Relaxed structures: R-3m Sb2Te2Se(0001) on Fd-3m C(111)

1 cell of Sb2Te2Se(0001) on 3 of C(111), with [11-20] along [1-21]; the film is strained by +3.8% and +3.8% in the plane and −4.4% along its normal. The learned potential PET-MAD placed the film on the substrate, for up to three pairs of terminations. DFT then relaxed up to 6 Å on each side of the interface, with the rest of the substrate held and the rest of the film rigid, and the same atoms of each slab alone.

The interface (42 C, 3 H, 6 Sb, 3 Se and 6 Te atoms), relaxed in r2SCAN+rVV10:
60
Lattice="0 4.3586 0 -3.7747 -2.1793 0 0 0 56" pbc="T T F"
H -3.773 0.726 6.957
H -1.257 0.726 6.957
H -2.515 2.905 6.957
C -3.774 0.726 8.057
C -1.258 0.726 8.057
C -2.516 2.905 8.057
C -3.774 -0.727 8.541
C -2.516 1.452 8.541
C -1.258 3.632 8.541
C -2.516 1.452 10.083
C 0 1.452 10.083
C -1.258 3.632 10.083
C -2.516 0 10.596
C -3.774 2.179 10.596
C -1.258 2.179 10.596
C -2.516 0 12.133
C 0 0 12.133
C -1.258 2.179 12.133
C -2.516 -1.453 12.647
C -1.258 0.726 12.647
C 0 2.906 12.647
C -2.516 -1.453 14.188
C -1.258 0.726 14.188
C 0 2.906 14.188
C -1.258 -0.726 14.702
C -2.516 1.453 14.702
C 0 1.453 14.702
C -1.258 -0.726 16.243
C -2.516 1.453 16.243
C 0 1.453 16.243
C -2.516 0 16.756
C 0 0 16.756
C -1.258 2.179 16.756
C -2.519 0 18.303
C -3.768 2.18 18.305
C -1.257 2.184 18.303
C -2.514 -1.45 18.819
C -3.773 0.727 18.819
C -1.256 0.729 18.778
C -1.26 0.731 20.297
C -2.509 2.909 20.448
C -3.771 0.733 20.463
C -2.483 1.443 20.824
C -0.025 1.432 20.824
C -1.254 -0.68 20.855
Te -1.023 0.627 22.865
Sb -3.521 0.717 24.64
Se -1.743 -0.838 26.451
Sb -0.504 1.329 28.139
Te -3.019 1.328 29.801
Te -1.752 -0.849 32.766
Sb -0.496 1.329 34.429
Se -3.013 1.329 36.13
Sb -1.762 -0.85 37.831
Te -0.502 1.328 39.493
Te -3.011 1.33 42.458
Sb -1.755 -0.85 44.121
Se -0.491 1.332 45.835
Sb -3.022 1.329 47.559
Te -1.758 -0.853 49.21

The strained slab of R-3m Sb2Te2Se(0001) alone (6 Sb, 3 Se and 6 Te atoms), relaxed in r2SCAN+rVV10:
15
Lattice="0 4.3586 0 -3.7747 -2.1793 0 0 0 40.32" pbc="T T F"
Te -0.118 1.289 7.071
Sb -2.623 1.311 8.736
Se -1.377 3.468 10.449
Sb -0.117 1.301 12.17
Te -2.631 1.3 13.832
Te -1.365 3.482 16.797
Sb -0.109 1.301 18.46
Se -2.626 1.301 20.161
Sb -1.375 3.481 21.862
Te -0.115 1.3 23.524
Te -2.623 1.302 26.489
Sb -1.367 3.481 28.152
Se -0.104 1.304 29.866
Sb -2.634 1.302 31.59
Te -1.371 3.478 33.241
